Relaxed structures: Sc6IrSb2

One point defect at a time was put into Sc6IrSb2: Sb-on-Sc antisite (11-fold site); Sc vacancy (12-fold site); Sb vacancy. The perfect cell has 27 atoms. Its lattice was held, and the atoms relaxed.

Sc6IrSb2 (P31m), relaxed in r2SCAN:
{"group": "P31m", "cell": {"a": 7.677, "c": 3.942}, "sites": [["Ir", "1a", 0, 0, 0.0001], ["Sb", "2b", "1/3", "2/3", 0.4998], ["Sc", "3c", 0, 0.3885, 0], ["Sc", "3c", 0, 0.7605, 0.5001]]}

Sc6IrSb2 (P31m), relaxed in PBEsol:
{"group": "P31m", "cell": {"a": 7.616, "c": 3.874}, "sites": [["Ir", "1a", 0, 0, 0.9999], ["Sb", "2b", "1/3", "2/3", 0.5002], ["Sc", "3c", 0, 0.2408, 0.4999], ["Sc", "3c", 0, 0.6097, 0]]}

A neutral Sb-on-Sc antisite (11-fold site) in Sc6IrSb2 (P31m), 27-atom cell, relaxed in r2SCAN:
27
Lattice="7.6769 0 3.9419 -3.8384 6.6484 3.9419 -3.8384 -6.6484 3.9419" pbc="T T T"
Sc -0.81 -1.567 1.752
Sc 1.762 -0.082 1.752
Sc -0.999 1.731 1.82
Sc 1.456 -2.522 3.784
Sc -2.248 -3.974 3.873
Sc 4.566 -0.041 3.873
Sc -2.262 3.919 3.888
Sc -2.818 -0.127 3.978
Ir 0.069 -0.119 3.955
Sc 1.519 2.377 3.978
Sb -0.154 -4.565 5.812
Sb 4.03 -2.149 5.812
Sc -0.873 1.512 5.864
Sb -3.798 2.186 5.853
Sb 0.006 4.383 5.853
Sc 2.728 -4.726 6.091
Sb -3.586 -2.237 6.07
Sc -0.773 -1.664 6.104
Sc 1.828 -0.162 6.104
Sb 3.73 1.987 6.07
Ir 3.704 -6.415 7.765
Sc -2.962 0.015 7.88
Sc 1.468 2.572 7.88
Ir -0.191 0.331 8.046
Sb 1.341 -2.322 8.13
Sc -0.901 -1.612 9.887
Sc 1.847 -0.026 9.887

A neutral Sb-on-Sc antisite (11-fold site) in Sc6IrSb2 (P31m), 27-atom cell, relaxed in PBEsol:
27
Lattice="7.6155 0 3.8742 -3.8078 6.5952 3.8742 -3.8078 -6.5952 3.8742" pbc="T T T"
Sc -0.819 -1.553 1.773
Sc 1.755 -0.067 1.773
Sc -0.974 1.688 1.784
Sc -2.233 -3.958 3.81
Sc 1.474 -2.554 3.796
Sc 4.544 -0.045 3.81
Sc -2.27 3.933 3.77
Sc -2.81 -0.109 3.909
Ir 0.071 -0.123 3.899
Sc 1.499 2.379 3.909
Sb -0.153 -4.509 5.729
Sb 3.982 -2.122 5.729
Sc -0.893 1.546 5.732
Sb -3.782 2.192 5.738
Sb -0.007 4.371 5.738
Sb -3.562 -2.212 5.958
Sc -0.763 -1.639 6.047
Sc 1.802 -0.159 6.047
Sb 3.697 1.978 5.958
Sc 2.701 -4.679 6.053
Ir 3.739 -6.476 7.615
Sc -2.982 0.055 7.73
Sc 1.444 2.61 7.73
Ir -0.224 0.387 7.909
Sb 1.425 -2.469 7.98
Sc -0.881 -1.613 9.615
Sc 1.837 -0.044 9.615

A neutral Sc vacancy (12-fold site) in Sc6IrSb2 (P31m), 27-atom cell, relaxed in r2SCAN:
26
Lattice="7.6769 0 3.9419 -3.8384 6.6484 3.9419 -3.8384 -6.6484 3.9419" pbc="T T T"
Sc -0.863 -1.54 1.827
Sc 1.765 -0.022 1.827
Sc 1.455 -2.519 3.825
Sc -2.453 -3.986 3.919
Sc 4.678 0.131 3.919
Sc -2.188 3.791 3.892
Ir 0.007 -0.013 3.977
Sc -2.879 0.065 3.95
Sc 1.384 2.526 3.95
Sb -0.055 -4.424 5.86
Sb -3.785 -2.188 5.925
Sb 3.858 -2.164 5.86
Sc -0.898 -1.589 5.895
Sc 1.825 -0.017 5.895
Sb -3.839 2.195 5.925
Sb 3.788 2.184 5.925
Sb 0.019 4.422 5.925
Sc -5.883 -0.049 6.094
Sc -0.9 1.559 6.067
Sc 2.984 5.07 6.094
Ir 3.646 -6.315 7.847
Ir 0.094 -0.163 7.922
Sc -2.977 -0.05 7.903
Sc 1.532 2.553 7.903
Sc 1.566 -2.712 8.032
Sc -0.955 1.655 9.688

A neutral Sc vacancy (12-fold site) in Sc6IrSb2 (P31m), 27-atom cell, relaxed in PBEsol:
26
Lattice="7.6155 0 3.8742 -3.8078 6.5952 3.8742 -3.8078 -6.5952 3.8742" pbc="T T T"
Sc -0.865 -1.543 1.818
Sc 1.769 -0.022 1.818
Sc 1.454 -2.519 3.78
Sc -2.162 3.745 3.834
Sc -2.432 -3.959 3.864
Ir -0.017 0.029 3.881
Sc -2.884 0.067 3.862
Sc 4.644 0.126 3.864
Sc 1.384 2.531 3.862
Sb -0.045 -4.389 5.755
Sb -3.766 -2.164 5.815
Sb 3.824 -2.155 5.755
Sc -0.895 -1.578 5.767
Sc 1.814 -0.014 5.767
Sb -3.81 2.173 5.837
Sb 3.757 2.18 5.815
Sb 0.023 4.386 5.837
Sc -5.831 -0.046 5.998
Sc -0.897 1.554 5.962
Sc 2.956 5.027 5.998
Ir 3.621 -6.271 7.747
Ir 0.094 -0.162 7.784
Sc -2.957 -0.059 7.773
Sc 1.529 2.531 7.773
Sc 1.552 -2.689 7.858
Sc -0.943 1.633 9.52

A neutral Sb vacancy in Sc6IrSb2 (P31m), 27-atom cell, relaxed in r2SCAN:
{"group": "R3", "cell": {"a": 13.297, "c": 11.826}, "sites": [["Ir", "9b", 0.0183, 0.3378, 0.9994], ["Sb", "3a", 0, 0, 0.5003], ["Sb", "3a", 0, 0, 0.8381], ["Sb", "9b", 0.0007, 0.6668, 0.4997], ["Sc", "9b", 0.072, 0.866, 0.6659], ["Sc", "9b", 0.0733, 0.8672, 0.3406], ["Sc", "9b", 0.0767, 0.864, 0.993], ["Sc", "9b", 0.1539, 0.4119, 0.4987], ["Sc", "9b", 0.1585, 0.4111, 0.1742], ["Sc", "9b", 0.1692, 0.4255, 0.8269]]}

A neutral Sb vacancy in Sc6IrSb2 (P31m), 27-atom cell, relaxed in PBEsol:
{"group": "R3", "cell": {"a": 13.19, "c": 11.623}, "sites": [["Ir", "9b", 0.0165, 0.3373, 0.3328], ["Sb", "3a", 0, 0, 0.1706], ["Sb", "3a", 0, 0, 0.8348], ["Sb", "9b", 0.0001, 0.6672, 0.1663], ["Sc", "9b", 0.0717, 0.8662, 0.9998], ["Sc", "9b", 0.0717, 0.8675, 0.673], ["Sc", "9b", 0.0758, 0.8642, 0.3267], ["Sc", "9b", 0.155, 0.4123, 0.8319], ["Sc", "9b", 0.16, 0.4119, 0.5076], ["Sc", "9b", 0.1695, 0.4257, 0.1602]]}
